Relaxed structures: P-6m2 WN(10-10) on F-43m SiGe(110)

8 cells of WN(10-10) on 3 of SiGe(110), with [1-210] along [001]; the film is strained by +1.6% and −2.8% in the plane and +0.6% along its normal. The learned potential PET-MAD placed the film on the substrate, for up to three pairs of terminations. DFT then relaxed up to 6 Å on each side of the interface, with the rest of the substrate held and the rest of the film rigid, and the same atoms of each slab alone.

The interface (36 Ge, 6 H, 40 N, 36 Si and 40 W atoms), relaxed in r2SCAN+rVV10:
158
Lattice="0 5.5305 0 -11.7319 0 0 0 0 50.4" pbc="T T F"
H -11.718 0.519 7.702
H -7.808 0.519 7.702
H -3.897 0.519 7.702
H -9.77 3.64 7.672
H -5.859 3.64 7.672
H -1.949 3.64 7.672
Si -11.725 1.399 8.909
Si -7.814 1.399 8.909
Si -3.903 1.399 8.909
Ge -9.769 2.748 8.924
Ge -5.858 2.748 8.924
Ge -1.948 2.748 8.924
Ge -11.725 0.002 10.844
Ge -7.814 0.002 10.844
Ge -3.903 0.002 10.844
Si -9.771 4.153 10.843
Si -5.86 4.153 10.843
Si -1.95 4.153 10.843
Si -11.729 1.384 12.797
Si -7.819 1.384 12.797
Si -3.908 1.384 12.797
Ge -9.773 2.767 12.799
Ge -5.862 2.767 12.799
Ge -1.952 2.767 12.799
Ge -7.821 0 14.753
Ge -3.911 0 14.753
Ge 0 0 14.753
Si -9.777 4.148 14.753
Si -5.866 4.148 14.753
Si -1.955 4.148 14.753
Si -7.821 1.383 16.708
Si -3.911 1.383 16.708
Si 0 1.383 16.708
Ge -9.777 2.765 16.708
Ge -5.866 2.765 16.708
Ge -1.955 2.765 16.708
Ge -7.821 0 18.663
Ge -3.911 0 18.663
Ge 0 0 18.663
Si -9.777 4.148 18.663
Si -5.866 4.148 18.663
Si -1.955 4.148 18.663
Si -7.821 1.383 20.619
Si -3.911 1.383 20.619
Si 0 1.383 20.619
Ge -9.777 2.765 20.619
Ge -5.866 2.765 20.619
Ge -1.955 2.765 20.619
Ge -7.821 0 22.574
Ge -3.911 0 22.574
Ge 0 0 22.574
Si -9.777 4.148 22.574
Si -5.866 4.148 22.574
Si -1.955 4.148 22.574
Si -7.821 1.383 24.529
Si -3.911 1.383 24.529
Si 0 1.383 24.529
Ge -9.777 2.765 24.529
Ge -5.866 2.765 24.529
Ge -1.955 2.765 24.529
Ge -11.704 5.502 26.446
Ge -3.94 5.501 26.445
Si -9.76 4.127 26.514
Si -5.885 4.128 26.514
Si -1.956 4.173 26.475
Ge -7.822 5.529 26.491
Si -11.73 1.409 28.328
Si -3.917 1.409 28.328
Ge -1.957 2.678 28.33
Si -7.823 1.392 28.443
Ge -9.773 2.751 28.503
Ge -5.873 2.751 28.502
Ge -3.78 5.469 30.11
Ge -0.137 5.469 30.11
Si -1.959 4.053 30.215
Si -9.955 4.212 30.407
Si -5.694 4.212 30.406
Ge -7.824 5.476 30.366
N -1.96 3.817 32.015
N -7.826 1.022 32.113
N -10.609 3.834 32.074
N -5.042 3.834 32.074
N -1.959 1.164 32.22
N -10.693 1.136 32.253
N -4.959 1.136 32.253
N -7.826 3.826 32.327
W -3.435 5.34 32.815
W -0.484 5.34 32.815
W -3.467 2.494 32.924
W -0.451 2.495 32.925
W -9.255 2.461 33.007
W -6.397 2.461 33.007
W -9.29 5.257 33.059
W -6.361 5.257 33.058
N -1.96 5.252 34.535
N -10.779 2.518 34.615
N -7.826 2.465 34.649
N -4.871 2.518 34.614
N -1.96 2.519 34.567
N -10.857 5.252 34.574
N -4.795 5.252 34.574
N -7.824 5.268 34.677
W -9.323 1.088 35.41
W -6.33 1.089 35.41
W -3.405 1.138 35.364
W -0.515 1.139 35.364
W -9.298 3.881 35.408
W -6.354 3.879 35.409
W -3.409 3.869 35.376
W -0.511 3.868 35.376
N -10.761 1.113 37.032
N -7.828 1.113 37.032
N -4.895 1.113 37.032
N -1.962 1.113 37.032
N -10.761 3.878 37.032
N -7.828 3.878 37.032
N -4.895 3.878 37.032
N -1.962 3.878 37.032
W -9.292 2.497 37.868
W -6.359 2.497 37.868
W -3.426 2.497 37.868
W -0.493 2.497 37.868
W -9.292 5.262 37.868
W -6.359 5.262 37.868
W -3.426 5.262 37.868
W -0.493 5.262 37.868
N -10.752 2.496 39.497
N -7.819 2.496 39.497
N -4.886 2.496 39.497
N -1.953 2.496 39.497
N -10.752 5.261 39.497
N -7.819 5.261 39.497
N -4.886 5.261 39.497
N -1.953 5.261 39.497
W -9.282 1.112 40.35
W -6.349 1.112 40.35
W -3.416 1.112 40.35
W -0.483 1.112 40.35
W -9.282 3.878 40.35
W -6.349 3.878 40.35
W -3.416 3.878 40.35
W -0.483 3.878 40.35
N -10.755 1.112 42.007
N -7.823 1.112 42.007
N -4.89 1.112 42.007
N -1.957 1.112 42.007
N -10.755 3.877 42.007
N -7.823 3.877 42.007
N -4.89 3.877 42.007
N -1.957 3.877 42.007
W -9.293 2.494 42.732
W -6.36 2.494 42.732
W -3.427 2.494 42.732
W -0.494 2.494 42.732
W -9.293 5.259 42.732
W -6.36 5.259 42.732
W -3.427 5.259 42.732
W -0.494 5.259 42.732

The strained slab of P-6m2 WN(10-10) alone (40 N and 40 W atoms), relaxed in r2SCAN+rVV10:
80
Lattice="0 5.5305 0 -11.7319 0 0 0 0 24" pbc="T T F"
N -10.766 1.097 6.74
N -7.833 1.097 6.74
N -4.9 1.097 6.74
N -1.968 1.097 6.74
N -10.767 3.862 6.74
N -7.833 3.862 6.74
N -4.901 3.862 6.74
N -1.968 3.862 6.74
W -9.3 2.48 7.461
W -6.367 2.48 7.461
W -3.434 2.48 7.461
W -0.501 2.48 7.461
W -9.3 5.245 7.461
W -6.367 5.245 7.461
W -3.434 5.245 7.461
W -0.501 5.245 7.461
N -10.767 2.479 9.121
N -7.833 2.479 9.121
N -4.901 2.479 9.121
N -1.968 2.479 9.121
N -10.767 5.245 9.121
N -7.834 5.245 9.121
N -4.9 5.245 9.121
N -1.968 5.245 9.121
W -9.301 1.097 9.898
W -6.368 1.096 9.898
W -3.435 1.097 9.898
W -0.502 1.097 9.898
W -9.3 3.862 9.898
W -6.367 3.862 9.898
W -3.434 3.862 9.898
W -0.502 3.862 9.898
N -10.768 1.096 11.547
N -7.835 1.096 11.547
N -4.902 1.096 11.547
N -1.969 1.096 11.547
N -10.768 3.861 11.547
N -7.835 3.861 11.547
N -4.902 3.861 11.547
N -1.969 3.861 11.547
W -9.299 2.48 12.383
W -6.366 2.48 12.383
W -3.433 2.48 12.383
W -0.5 2.48 12.383
W -9.299 5.246 12.383
W -6.366 5.246 12.383
W -3.433 5.246 12.383
W -0.5 5.246 12.383
N -10.76 2.479 14.012
N -7.827 2.479 14.012
N -4.894 2.479 14.012
N -1.961 2.479 14.012
N -10.76 5.244 14.012
N -7.827 5.244 14.012
N -4.894 5.244 14.012
N -1.961 5.244 14.012
W -9.29 1.096 14.865
W -6.357 1.096 14.865
W -3.424 1.096 14.865
W -0.491 1.096 14.865
W -9.29 3.861 14.865
W -6.357 3.861 14.865
W -3.424 3.861 14.865
W -0.491 3.861 14.865
N -10.763 1.095 16.522
N -7.83 1.095 16.522
N -4.897 1.095 16.522
N -1.964 1.095 16.522
N -10.763 3.86 16.522
N -7.83 3.86 16.522
N -4.897 3.86 16.522
N -1.964 3.86 16.522
W -9.3 2.477 17.247
W -6.367 2.477 17.247
W -3.434 2.477 17.247
W -0.502 2.477 17.247
W -9.3 5.242 17.247
W -6.367 5.242 17.247
W -3.434 5.242 17.247
W -0.502 5.242 17.247
